Relaxed point defects in CaGa2O4 (Pnma)

Each is one defect in a periodic cell, named by the atoms that it adds and removes. Nearby atoms may have rearranged, and its site needn't be the most stable one. Unless it was free, the lattice is the bulk crystal's, which may come from another functional.

Pd in place of one Ga atom (Ca16Ga31O64Pd, charge -3), loosely relaxed in r2SCAN:
112
Lattice="-9.1143 -5.9678 0 9.1143 -5.9678 0 0 -5.9678 10.5643" pbc="T T T"
O 1.06 -9.682 0.219
O -8.06 -6.712 0.189
O 1.055 -6.699 0.239
O 1.035 -3.757 0.214
O 3.815 -3.755 0.746
O 3.787 -9.687 0.77
O -5.295 -6.7 0.755
O 3.789 -6.704 0.753
Ga -0.772 -9.711 1.089
Ga -0.763 -6.711 1.105
Ga 8.342 -6.694 1.089
Ga -0.777 -3.722 1.103
Ga -3.955 -8.204 1.186
Ga 5.125 -8.193 1.175
Ga -4.016 -5.211 1.19
Ga 5.161 -5.22 1.212
Ca 2.219 -2.288 1.473
Ca 2.202 -8.182 1.636
O -2.701 -9.697 1.66
O -2.696 -6.693 1.684
O 6.392 -6.716 1.667
Ca 2.195 -5.221 1.663
O -2.715 -3.73 1.669
Ca 2.085 -11.158 1.766
O -0.33 -11.188 2.18
O -0.258 -8.201 2.271
O -0.259 -5.213 2.274
O -0.289 -2.232 2.273
O -4.647 -8.257 3
O 4.363 -8.165 2.996
O -4.732 -5.182 3.026
O 4.282 -5.216 2.982
O -6.909 -6.969 3.107
O 1.995 -9.48 3.502
Ca -2.348 -8.2 3.639
Ca 6.709 -8.22 3.618
O 1.859 -6.671 3.586
Ca -2.342 -5.214 3.649
O 1.852 -3.732 3.592
Ca -2.055 -11.196 3.737
Ga 0.594 -8.299 4.106
Ga -8.556 -8.102 4.119
Ga -5.293 -6.728 4.13
Ga 0.59 -5.204 4.116
Ga -5.307 -9.692 4.158
Ga 3.794 -9.657 4.191
Ga 3.793 -6.691 4.181
Pd 1.286 -11.756 4.417
O -0.743 -6.685 4.515
O -0.748 -3.762 4.519
O -0.825 -9.525 4.59
O -1.004 -12.923 4.685
O -3.494 -9.71 5.063
O 5.651 -9.661 5.066
O -3.483 -6.707 5.056
O 5.57 -6.683 5.063
O -5.66 -11.166 5.526
O -5.623 -8.201 5.501
O 3.486 -8.183 5.546
O 3.559 -11.108 5.592
O 0.712 -14.234 6.137
O 0.765 -8.177 6.073
O 0.741 -5.223 6.071
O 0.637 -11.157 6.314
Ga -3.831 -11.177 6.372
Ga 5.314 -11.167 6.394
Ga -3.815 -8.202 6.371
Ga 5.308 -8.183 6.39
Ga -0.582 -6.721 6.441
Ga -0.616 -12.688 6.497
Ga -0.611 -9.694 6.451
Ga 8.509 -9.688 6.46
Ca 2.324 -12.668 6.885
Ca -6.784 -9.686 6.915
Ca 2.31 -9.685 6.93
Ca 2.342 -6.701 6.921
O -1.936 -11.179 7.03
O -1.887 -8.184 7.012
O -1.877 -5.22 6.983
O -1.909 -14.19 7.076
O -4.351 -12.668 7.59
O 4.787 -12.681 7.574
O -4.351 -9.681 7.576
O 4.802 -9.675 7.6
O 0.224 -15.675 8.295
O 0.187 -12.705 8.336
O 0.182 -9.658 8.321
O 0.227 -6.708 8.261
O 2.675 -14.167 8.87
Ca -2.24 -12.676 8.941
O -6.438 -11.183 8.859
O 2.672 -11.184 8.863
Ca -2.237 -9.692 8.922
Ca 6.889 -9.694 8.93
O 2.677 -8.207 8.891
Ca -2.231 -6.71 8.91
Ga -5.161 -12.668 9.394
Ga 3.949 -12.673 9.378
Ga -5.172 -9.692 9.392
Ga 3.969 -9.705 9.38
Ga 0.702 -8.187 9.45
Ga 0.725 -14.182 9.474
Ga -8.385 -11.186 9.465
Ga 0.713 -11.186 9.455
O -3.824 -14.168 9.81
O -3.834 -11.168 9.802
O 5.288 -11.199 9.799
O -3.835 -8.202 9.798
O 8.011 -11.194 10.244
O -1.101 -14.172 10.336
O -1.108 -11.186 10.33
O -1.107 -8.195 10.326

Pd in place of one Ga atom (Ca16Ga31O64Pd, charge -2, atomic moments summing to 1 μB), loosely relaxed in r2SCAN:
112
Lattice="-9.1143 -5.9678 0 9.1143 -5.9678 0 0 -5.9678 10.5643" pbc="T T T"
O 1.073 -9.696 0.221
O -8.044 -6.718 0.215
O 1.065 -6.708 0.234
O 1.059 -3.747 0.226
O 3.817 -3.751 0.746
O 3.801 -9.702 0.772
O -5.304 -6.719 0.763
O 3.809 -6.712 0.756
Ga -0.767 -9.698 1.073
Ga -0.753 -6.713 1.097
Ga 8.347 -6.715 1.077
Ga -0.756 -3.729 1.098
Ga -3.959 -8.217 1.165
Ga 5.144 -8.205 1.178
Ga -4 -5.223 1.182
Ga 5.164 -5.226 1.198
Ca -6.882 -8.25 1.565
Ca 2.212 -8.196 1.629
Ca 2.211 -5.233 1.647
O -2.696 -9.699 1.664
O -2.697 -6.7 1.669
O 6.412 -6.717 1.675
O -2.7 -3.735 1.683
Ca 2.128 -11.214 1.782
O -0.317 -11.189 2.165
O -0.254 -8.202 2.27
O -0.249 -5.22 2.274
O -0.256 -2.242 2.269
O -4.691 -8.256 2.986
O 4.38 -8.18 2.995
O -4.777 -5.223 3.002
O 4.316 -5.229 2.987
O -7.035 -7.045 3.403
O 1.991 -9.483 3.502
Ca -2.384 -8.16 3.616
Ca 6.771 -8.196 3.635
O 1.869 -6.692 3.581
Ca -2.332 -5.204 3.64
O 1.88 -3.791 3.578
Ca -2.145 -11.148 3.721
Ga -8.481 -8.176 4.082
Ga 0.564 -8.242 4.111
Ga -5.298 -6.755 4.149
Ga 0.601 -5.224 4.11
Pd 0.7 -11.21 4.155
Ga -5.296 -9.711 4.17
Ga 3.812 -9.674 4.168
Ga 3.816 -6.707 4.176
O -0.739 -6.657 4.518
O -0.73 -3.74 4.511
O -0.802 -12.832 4.59
O -0.928 -9.402 4.644
O 5.636 -9.694 5.049
O -3.508 -9.71 5.064
O -3.485 -6.704 5.052
O 5.633 -6.7 5.055
O -5.636 -11.197 5.525
O 3.476 -11.187 5.495
O -5.612 -8.215 5.523
O 3.506 -8.193 5.528
O 0.778 -14.186 6.058
O 0.771 -8.173 6.074
O 0.757 -5.213 6.065
O 0.694 -11.169 6.315
Ga -3.813 -11.187 6.377
Ga 5.296 -11.19 6.367
Ga 8.543 -9.69 6.444
Ga -3.8 -8.212 6.38
Ga 5.317 -8.196 6.376
Ga -0.582 -12.679 6.483
Ga -0.599 -9.681 6.478
Ga -0.586 -6.713 6.452
Ca 2.333 -12.669 6.898
Ca -6.758 -9.695 6.916
Ca 2.326 -9.694 6.904
Ca 2.348 -6.709 6.918
O -1.867 -14.185 7.01
O -1.9 -11.188 7.01
O -1.886 -8.172 7.047
O -1.868 -5.214 6.975
O -4.323 -12.683 7.577
O 4.782 -12.676 7.564
O -4.33 -9.697 7.582
O 4.792 -9.701 7.561
O 0.248 -15.663 8.272
O 0.209 -12.712 8.322
O 0.2 -9.661 8.324
O 0.245 -6.705 8.273
O 2.691 -14.17 8.868
Ca -2.223 -12.681 8.93
O -6.421 -11.189 8.858
O 2.683 -11.189 8.861
Ca -2.226 -9.695 8.93
Ca 6.901 -9.7 8.906
O 2.691 -8.21 8.873
Ca -2.222 -6.711 8.914
Ga -5.154 -12.679 9.39
Ga 3.962 -12.678 9.381
Ga -5.158 -9.699 9.396
Ga 3.968 -9.708 9.373
Ga 0.746 -14.182 9.472
Ga -8.361 -11.188 9.467
Ga 0.732 -11.188 9.454
Ga 0.734 -8.193 9.464
O -3.817 -14.179 9.789
O -3.824 -11.189 9.802
O 5.297 -11.194 9.792
O -3.823 -8.206 9.799
O -1.087 -14.177 10.323
O -1.089 -11.191 10.325
O 8.031 -11.19 10.257
O -1.091 -8.202 10.327

Pd in place of one Ga atom (Ca16Ga31O64Pd, atomic moments summing to 1 μB), loosely relaxed in r2SCAN:
112
Lattice="-9.1143 -5.9678 0 9.1143 -5.9678 0 0 -5.9678 10.5643" pbc="T T T"
O 1.075 -9.693 0.232
O -8.038 -6.721 0.23
O 1.074 -6.712 0.234
O 1.072 -3.735 0.232
O 3.806 -9.7 0.772
O -5.302 -6.717 0.769
O 3.814 -6.714 0.766
O 3.82 -3.74 0.761
Ga -0.755 -9.676 1.08
Ga -0.751 -6.708 1.1
Ga 8.36 -6.735 1.077
Ga -0.75 -3.732 1.1
Ga -3.964 -8.21 1.173
Ga 5.141 -8.208 1.179
Ga -3.979 -5.223 1.182
Ga 5.152 -5.225 1.178
Ca -6.888 -8.225 1.615
Ca 2.208 -8.205 1.638
Ca 2.217 -5.227 1.642
Ca 2.197 -11.202 1.684
O -2.685 -9.701 1.693
O -2.696 -6.708 1.693
O 6.425 -6.713 1.7
O -2.697 -3.73 1.699
O -0.225 -11.191 2.221
O -0.25 -8.201 2.285
O -0.243 -5.22 2.286
O -0.25 -2.238 2.287
O -4.755 -8.228 2.994
O 4.323 -8.201 2.998
O -4.8 -5.221 3.001
O 4.332 -5.226 2.998
O -7.161 -6.876 3.518
O 1.878 -9.611 3.578
Ca -2.371 -8.179 3.635
Ca 6.768 -8.207 3.633
O 1.862 -6.706 3.586
Ca -2.342 -5.212 3.646
O 1.874 -3.763 3.581
Ca -2.341 -11.167 3.659
Pd 0.537 -11.185 4.1
Ga -8.489 -8.229 4.094
Ga 0.57 -8.181 4.116
Ga 0.591 -5.222 4.106
Ga -5.301 -9.704 4.184
Ga 3.812 -9.693 4.187
Ga -5.3 -6.734 4.174
Ga 3.809 -6.712 4.185
O -0.762 -12.702 4.542
O -0.749 -6.689 4.525
O -0.738 -3.721 4.518
O -0.838 -9.575 4.576
O 5.634 -9.695 5.05
O -3.492 -9.7 5.061
O -3.486 -6.708 5.054
O 5.64 -6.712 5.052
O -5.628 -11.195 5.519
O 3.476 -11.188 5.508
O -5.624 -8.215 5.523
O 3.491 -8.199 5.521
O 0.749 -14.167 6.047
O 0.74 -11.175 6.1
O 0.748 -8.187 6.064
O 0.748 -5.214 6.053
Ga -3.809 -11.188 6.389
Ga 5.304 -11.189 6.38
Ga -3.809 -8.207 6.388
Ga 5.31 -8.202 6.382
Ga -0.593 -12.691 6.495
Ga -0.609 -9.663 6.491
Ga 8.533 -9.697 6.461
Ga -0.588 -6.701 6.47
Ca 2.358 -12.684 6.917
Ca -6.764 -9.699 6.924
Ca 2.35 -9.685 6.92
Ca 2.347 -6.707 6.925
O -1.86 -14.173 6.986
O -1.863 -11.187 6.993
O -1.873 -8.188 7.011
O -1.864 -5.215 6.984
O -4.313 -12.682 7.573
O 4.793 -12.679 7.569
O -4.318 -9.698 7.578
O 4.8 -9.697 7.566
O 0.241 -15.663 8.281
O 0.25 -12.677 8.281
O 0.245 -9.697 8.281
O 0.239 -6.707 8.285
O 2.695 -14.172 8.867
Ca -2.221 -12.678 8.937
O -6.419 -11.189 8.866
O 2.696 -11.189 8.865
Ca -2.223 -9.699 8.939
Ca 6.903 -9.698 8.922
O 2.697 -8.205 8.868
Ca -2.216 -6.713 8.928
Ga -5.147 -12.679 9.391
Ga 3.97 -12.68 9.387
Ga -5.149 -9.698 9.394
Ga 3.973 -9.701 9.382
Ga 0.757 -14.174 9.466
Ga -8.357 -11.188 9.473
Ga 0.754 -11.188 9.471
Ga 0.753 -8.204 9.463
O -3.811 -14.176 9.798
O -3.816 -11.189 9.805
O 5.306 -11.192 9.797
O -3.815 -8.206 9.804
O -1.073 -14.167 10.322
O -1.073 -11.189 10.33
O 8.043 -11.189 10.333
O -1.074 -8.212 10.325

Pd in place of one Ga atom (Ca16Ga31O64Pd, charge +2, atomic moments summing to 0.9 μB), loosely relaxed in r2SCAN:
112
Lattice="-9.1143 -5.9678 0 9.1143 -5.9678 0 0 -5.9678 10.5643" pbc="T T T"
O 1.074 -9.697 0.238
O -8.04 -6.714 0.239
O 1.069 -6.72 0.227
O 1.066 -3.723 0.227
O 3.816 -9.7 0.767
O -5.298 -6.714 0.768
O 3.793 -6.718 0.763
O 3.796 -3.729 0.763
Ga -0.753 -9.706 1.106
Ga -0.787 -6.744 1.142
Ga 8.361 -6.704 1.106
Ga -0.781 -3.7 1.141
Ga -3.968 -8.207 1.182
Ga 5.147 -8.21 1.181
Ga -3.981 -5.223 1.185
Ga 5.141 -5.224 1.176
Ca 2.213 -11.19 1.646
O -2.696 -9.696 1.688
Ca -6.884 -8.191 1.665
Ca 2.228 -8.223 1.666
O -2.689 -6.708 1.697
O 6.417 -6.719 1.688
Ca 2.224 -5.221 1.67
O -2.687 -3.739 1.696
O -0.238 -11.19 2.283
O -0.222 -8.209 2.28
O -0.239 -5.223 2.259
O -0.223 -2.234 2.281
O -4.793 -8.207 2.997
O 4.322 -8.208 2.996
O -4.792 -5.223 3
O 4.316 -5.224 2.992
O 1.862 -12.682 3.591
Ca -2.356 -11.191 3.636
O 1.861 -9.698 3.593
O 1.858 -6.713 3.586
O 1.857 -3.731 3.585
Ca -2.356 -8.21 3.654
Ca 6.759 -8.203 3.654
Ca -2.357 -5.224 3.661
Ga 0.589 -11.19 4.101
Ga -8.523 -8.205 4.11
Ga 0.591 -8.206 4.11
Ga 0.587 -5.222 4.109
Ga -5.309 -9.702 4.182
Ga 3.805 -9.7 4.181
Ga -5.31 -6.714 4.181
Ga 3.806 -6.714 4.183
O -0.749 -12.682 4.495
O -0.75 -9.698 4.494
O -0.744 -6.716 4.511
O -0.744 -3.731 4.51
O -3.485 -9.702 5.057
O 5.628 -9.697 5.061
O -3.487 -6.718 5.062
O 5.63 -6.713 5.057
O -5.633 -11.191 5.511
O 3.482 -11.192 5.512
O -5.634 -8.211 5.509
O 3.48 -8.205 5.509
O 0.737 -5.223 6.049
O 0.729 -14.164 6.061
O 0.725 -11.19 6.059
O 0.728 -8.218 6.063
Ga -0.615 -12.679 6.422
Ga -3.815 -11.191 6.384
Ga 5.303 -11.191 6.392
Ga -0.616 -9.703 6.42
Ga -3.816 -8.21 6.387
Ga 5.298 -8.203 6.386
Ga 8.517 -9.703 6.457
Ga -0.598 -6.712 6.458
Ca 2.346 -12.689 6.904
Ca -6.771 -9.702 6.917
Ca 2.349 -9.695 6.902
Ca 2.344 -6.713 6.917
O -1.861 -14.168 6.983
O -1.855 -11.19 6.985
O -1.861 -8.214 6.983
O -1.869 -5.223 6.98
O -4.322 -12.682 7.574
O 4.786 -12.684 7.572
O -4.322 -9.701 7.574
O 4.786 -9.697 7.572
O 0.233 -15.674 8.278
O 0.253 -12.714 8.291
O 0.25 -9.666 8.293
O 0.234 -6.705 8.278
O 2.696 -11.191 8.828
O 2.69 -14.176 8.873
Ca -2.237 -12.696 8.903
O -6.42 -11.191 8.874
Ca -2.237 -9.685 8.905
Ca 6.902 -9.704 8.922
O 2.691 -8.208 8.872
Ca -2.214 -6.71 8.924
Ga -5.148 -12.675 9.39
Ga 3.983 -12.706 9.389
Ga -5.148 -9.704 9.39
Ga 3.984 -9.676 9.39
Ga 0.764 -14.23 9.466
Ga -8.36 -11.19 9.466
Pd 0.758 -11.192 9.504
Ga 0.767 -8.148 9.466
O -3.809 -14.175 9.806
O -3.794 -11.191 9.81
O 5.282 -11.191 9.796
O -3.809 -8.207 9.806
O -1.066 -14.158 10.336
O -1.067 -11.192 10.301
O 8.043 -11.19 10.333
O -1.065 -8.221 10.336

Cr in place of one Ga atom (Ca16CrGa31O64, charge +3), loosely relaxed in r2SCAN:
112
Lattice="-9.1143 -5.9678 0 9.1143 -5.9678 0 0 -5.9678 10.5643" pbc="T T T"
O 1.115 -6.554 0.136
O 1.115 -3.889 0.138
O 1.082 -9.684 0.236
O -8.033 -6.731 0.235
O 3.809 -9.695 0.761
O -5.304 -6.721 0.762
O 3.783 -6.718 0.752
O 3.784 -3.73 0.753
Ga -0.735 -9.704 1.11
Ga -0.809 -6.709 1.134
Ga 8.38 -6.711 1.111
Ga -0.808 -3.74 1.133
Ga -3.973 -8.199 1.186
Ga 5.141 -8.218 1.185
Ga -3.985 -5.224 1.19
Ga 5.152 -5.225 1.167
Ca 2.22 -11.193 1.641
O -2.685 -9.686 1.655
Ca -6.889 -8.197 1.672
Ca 2.226 -8.215 1.673
O -2.694 -6.705 1.696
O 6.429 -6.729 1.655
Ca 2.256 -5.224 1.727
O -2.694 -3.742 1.695
O -0.206 -8.183 2.245
O -0.206 -2.266 2.246
O -0.225 -11.191 2.269
O -0.218 -5.225 2.256
O -4.791 -8.21 2.991
O 4.323 -8.205 2.991
O -4.79 -5.223 2.999
O 4.336 -5.223 2.985
O 1.862 -12.687 3.589
Ca -2.362 -11.191 3.622
O 1.861 -9.695 3.589
Ca -2.36 -8.206 3.647
Ca 6.754 -8.211 3.647
O 1.861 -6.716 3.598
O 1.861 -3.73 3.597
Ca -2.358 -5.223 3.677
Ga 0.595 -11.192 4.077
Ga -8.524 -8.207 4.105
Ga 0.59 -8.206 4.106
Ga 0.591 -5.222 4.124
Ga -5.299 -9.698 4.186
Ga 3.812 -9.699 4.179
Ga -5.301 -6.716 4.179
Ga 3.815 -6.716 4.186
O -0.752 -12.685 4.456
O -0.75 -9.698 4.457
O -0.734 -6.725 4.513
O -0.734 -3.722 4.513
O -3.481 -9.701 5.062
O 5.629 -9.694 5.073
O -3.485 -6.721 5.073
O 5.633 -6.716 5.061
O -5.636 -11.191 5.503
O 3.48 -11.191 5.51
O -5.639 -8.21 5.508
O 3.476 -8.205 5.508
O 0.702 -11.191 6.049
O 0.707 -14.126 6.087
O 0.706 -8.256 6.088
O 0.729 -5.223 6.062
Ga -0.654 -12.672 6.368
Ga -3.835 -11.193 6.376
Ga 5.302 -11.191 6.388
Ga -0.654 -9.713 6.37
Ga -3.823 -8.213 6.385
Ga 5.292 -8.203 6.385
Ga 8.512 -9.7 6.458
Ga -0.603 -6.716 6.458
Ca 2.356 -12.687 6.862
Ca -6.776 -9.703 6.902
Ca 2.356 -9.694 6.862
Ca 2.338 -6.712 6.902
O -1.855 -14.15 7
O -1.863 -11.192 6.973
O -1.856 -8.234 7
O -1.872 -5.224 6.995
O -4.337 -12.685 7.58
O 4.759 -12.68 7.58
O -4.337 -9.7 7.579
O 4.759 -9.704 7.58
O 0.238 -15.659 8.275
O 0.237 -6.726 8.275
O 0.272 -12.505 8.369
O 0.27 -9.878 8.368
O 2.662 -14.14 8.87
Ca -2.241 -12.672 8.908
O -6.428 -11.192 8.873
O 2.578 -11.19 8.912
Ca -2.24 -9.713 8.909
Ca 6.916 -9.696 8.93
O 2.661 -8.243 8.87
Ca -2.198 -6.72 8.93
Ga -5.147 -12.664 9.391
Ga 4.02 -12.736 9.397
Ga -5.147 -9.72 9.39
Ga 4.02 -9.647 9.397
Ga 0.784 -14.243 9.462
Ga -8.361 -11.193 9.46
Cr 0.845 -11.192 9.471
Ga 0.781 -8.144 9.464
O -3.797 -14.165 9.807
O -3.797 -11.192 9.813
O 5.264 -11.192 9.784
O -3.798 -8.219 9.805
O -0.993 -14.095 10.296
O -1.002 -11.194 10.309
O 8.055 -11.192 10.324
O -0.997 -8.289 10.298

Cr in place of one Ga atom (Ca16CrGa31O64, charge +1, atomic moments summing to 1.8 μB), loosely relaxed in r2SCAN:
112
Lattice="-9.1143 -5.9678 0 9.1143 -5.9678 0 0 -5.9678 10.5643" pbc="T T T"
O 1.079 -9.689 0.226
O -8.033 -6.711 0.236
O 1.079 -6.653 0.176
O 1.082 -3.75 0.211
O 3.82 -9.701 0.76
O -5.292 -6.713 0.76
O 3.807 -6.718 0.76
O 3.815 -3.725 0.766
Ga -0.74 -9.7 1.097
Ga -0.754 -6.729 1.115
Ga 8.37 -6.709 1.099
Ga -0.743 -3.713 1.115
Ga -3.961 -8.204 1.177
Ga 5.151 -8.21 1.177
Ga -3.967 -5.222 1.179
Ga 5.149 -5.223 1.174
Ca 2.22 -11.187 1.635
Ca -6.888 -8.199 1.646
Ca 2.22 -8.205 1.634
Ca 2.228 -5.216 1.646
O -2.684 -9.695 1.685
O -2.678 -6.708 1.686
O 6.426 -6.717 1.684
O -2.676 -3.737 1.684
O -0.23 -11.189 2.276
O -0.211 -8.202 2.27
O -0.236 -5.227 2.262
O -0.222 -2.236 2.278
O -4.784 -8.205 2.993
O 4.329 -8.209 2.991
O -4.781 -5.224 2.996
O 4.327 -5.223 2.99
O 1.872 -12.684 3.581
Ca -2.343 -11.193 3.636
O 1.872 -9.698 3.578
Ca -2.342 -8.209 3.644
Ca 6.774 -8.208 3.646
O 1.869 -6.717 3.581
O 1.867 -3.733 3.579
Ca -2.34 -5.225 3.651
Ga 0.598 -11.193 4.089
Ga -8.516 -8.206 4.103
Ga 0.601 -8.211 4.104
Ga 0.598 -5.227 4.104
Ga -5.299 -9.7 4.179
Ga 3.815 -9.7 4.177
Ga -5.299 -6.717 4.18
Ga 3.816 -6.716 4.178
O -0.738 -12.684 4.501
O -0.74 -9.698 4.488
O -0.73 -6.724 4.514
O -0.733 -3.736 4.509
O -3.477 -9.7 5.05
O 5.636 -6.717 5.049
O 5.636 -9.7 5.056
O -3.476 -6.719 5.057
O -5.626 -11.192 5.509
O 3.489 -11.194 5.511
O -5.628 -8.21 5.51
O 3.486 -8.208 5.509
O 0.742 -11.185 6.039
O 0.746 -5.23 6.048
O 0.741 -14.169 6.053
O 0.737 -8.235 6.067
Ga -0.592 -12.683 6.437
Ga -3.808 -11.192 6.374
Ga 5.31 -11.194 6.381
Ga -0.605 -9.714 6.418
Ga -3.81 -8.21 6.38
Ga 5.306 -8.208 6.379
Ga 8.527 -9.706 6.455
Ga -0.585 -6.721 6.46
Ca 2.346 -12.69 6.905
Ca -6.765 -9.704 6.91
Ca 2.361 -9.7 6.898
Ca 2.351 -6.718 6.914
O -1.857 -14.175 6.983
O -1.856 -11.19 6.975
O -1.85 -8.223 6.989
O -1.861 -5.229 6.986
O -4.313 -12.684 7.568
O 4.783 -12.681 7.572
O -4.314 -9.701 7.569
O 4.778 -9.707 7.572
O 0.242 -15.667 8.272
O 0.253 -12.648 8.28
O 0.257 -9.772 8.318
O 0.249 -6.725 8.278
O 2.692 -14.174 8.861
Ca -2.21 -12.69 8.907
O -6.411 -11.193 8.866
O 2.626 -11.198 8.918
Ca -2.223 -9.694 8.916
Ca 6.907 -9.698 8.927
O 2.689 -8.216 8.863
Ca -2.206 -6.718 8.928
Ga 0.759 -14.185 9.447
Ga -5.136 -12.677 9.383
Ga 3.977 -12.703 9.389
Ga -5.143 -9.703 9.383
Ga 3.978 -9.679 9.396
Ga -8.357 -11.189 9.46
Cr 0.754 -11.172 9.463
Ga 0.769 -8.184 9.482
O -3.804 -14.173 9.796
O -3.784 -11.191 9.802
O 5.283 -11.192 9.79
O -3.806 -8.209 9.798
O -1.05 -14.152 10.325
O -0.992 -11.19 10.283
O 8.047 -11.189 10.325
O -1.053 -8.222 10.32

Cr in place of one Ga atom (Ca16CrGa31O64, atomic moments summing to 2.7 μB), loosely relaxed in r2SCAN:
112
Lattice="-9.1143 -5.9678 0 9.1143 -5.9678 0 0 -5.9678 10.5643" pbc="T T T"
O 1.08 -9.7 0.231
O -8.035 -6.716 0.231
O 1.077 -6.716 0.23
O 1.077 -3.731 0.231
O 3.818 -9.7 0.76
O -5.295 -6.715 0.76
O 3.816 -6.717 0.761
O 3.816 -3.731 0.761
Ga -0.744 -9.701 1.095
Ga -0.747 -6.721 1.099
Ga 8.37 -6.714 1.095
Ga -0.747 -3.725 1.1
Ga -3.964 -8.208 1.174
Ga 5.15 -8.209 1.174
Ga -3.967 -5.225 1.176
Ga 5.149 -5.225 1.177
Ca 2.219 -11.192 1.636
Ca -6.894 -8.203 1.636
Ca 2.22 -8.21 1.635
Ca 2.216 -5.224 1.626
O -2.688 -9.698 1.696
O -2.687 -6.713 1.694
O 6.426 -6.718 1.696
O -2.687 -3.735 1.694
O -0.234 -11.191 2.282
O -0.23 -8.208 2.28
O -0.235 -5.223 2.277
O -0.23 -2.238 2.281
O -4.79 -8.206 2.993
O 4.324 -8.209 2.993
O -4.79 -5.224 2.995
O 4.325 -5.224 2.992
O 1.87 -12.683 3.578
Ca -2.339 -11.191 3.641
O 1.87 -9.7 3.578
Ca -2.339 -8.208 3.643
Ca 6.775 -8.208 3.642
O 1.87 -6.716 3.577
Ca -2.339 -5.224 3.644
O 1.87 -3.731 3.577
Ga 0.595 -11.191 4.098
Ga -8.518 -8.206 4.1
Ga 0.596 -8.208 4.099
Ga 0.599 -5.224 4.097
Ga -5.301 -9.7 4.178
Ga 3.811 -9.7 4.183
Ga -5.303 -6.716 4.183
Ga 3.813 -6.716 4.177
O -0.738 -12.685 4.509
O -0.738 -9.699 4.509
O -0.736 -6.716 4.511
O -0.736 -3.732 4.511
O -3.478 -9.699 5.044
O 5.637 -9.699 5.045
O -3.477 -6.716 5.046
O 5.636 -6.716 5.044
O -5.624 -11.192 5.511
O 3.488 -11.192 5.514
O -5.626 -8.207 5.513
O 3.488 -8.208 5.512
O 0.749 -14.175 6.044
O 0.748 -11.192 6.04
O 0.75 -8.209 6.044
O 0.751 -5.224 6.041
Ga -3.801 -11.191 6.376
Ga 5.311 -11.191 6.378
Ga -3.803 -8.208 6.377
Ga 5.311 -8.207 6.377
Ga -0.583 -12.685 6.453
Ga -0.583 -9.701 6.452
Ga 8.532 -9.702 6.456
Ga -0.582 -6.716 6.456
Ca 2.346 -12.681 6.926
Ca -6.763 -9.7 6.915
Ca 2.346 -9.703 6.925
Ca 2.352 -6.716 6.915
O -1.857 -14.178 6.977
O -1.857 -11.192 6.974
O -1.857 -8.207 6.977
O -1.857 -5.225 6.977
O -4.31 -12.682 7.564
O 4.805 -12.684 7.564
O -4.31 -9.7 7.564
O 4.805 -9.699 7.564
O 0.246 -15.67 8.274
O 0.241 -12.691 8.273
O 0.241 -9.692 8.272
O 0.247 -6.715 8.274
O 2.7 -14.176 8.862
Ca -2.2 -12.685 8.919
O -6.411 -11.191 8.863
O 2.711 -11.191 8.854
Ca -2.2 -9.699 8.919
Ca 6.907 -9.7 8.923
O 2.699 -8.207 8.862
Ca -2.208 -6.716 8.923
Ga -5.135 -12.683 9.381
Ga 3.975 -12.681 9.382
Ga -5.135 -9.698 9.381
Ga 3.975 -9.7 9.382
Ga 0.755 -14.179 9.459
Ga -8.357 -11.192 9.463
Cr 0.747 -11.191 9.485
Ga 0.755 -8.206 9.46
O -3.805 -14.175 9.796
O -3.799 -11.192 9.798
O 5.308 -11.191 9.799
O -3.805 -8.208 9.796
O -1.068 -14.176 10.328
O -1.059 -11.192 10.316
O 8.046 -11.192 10.327
O -1.068 -8.208 10.329
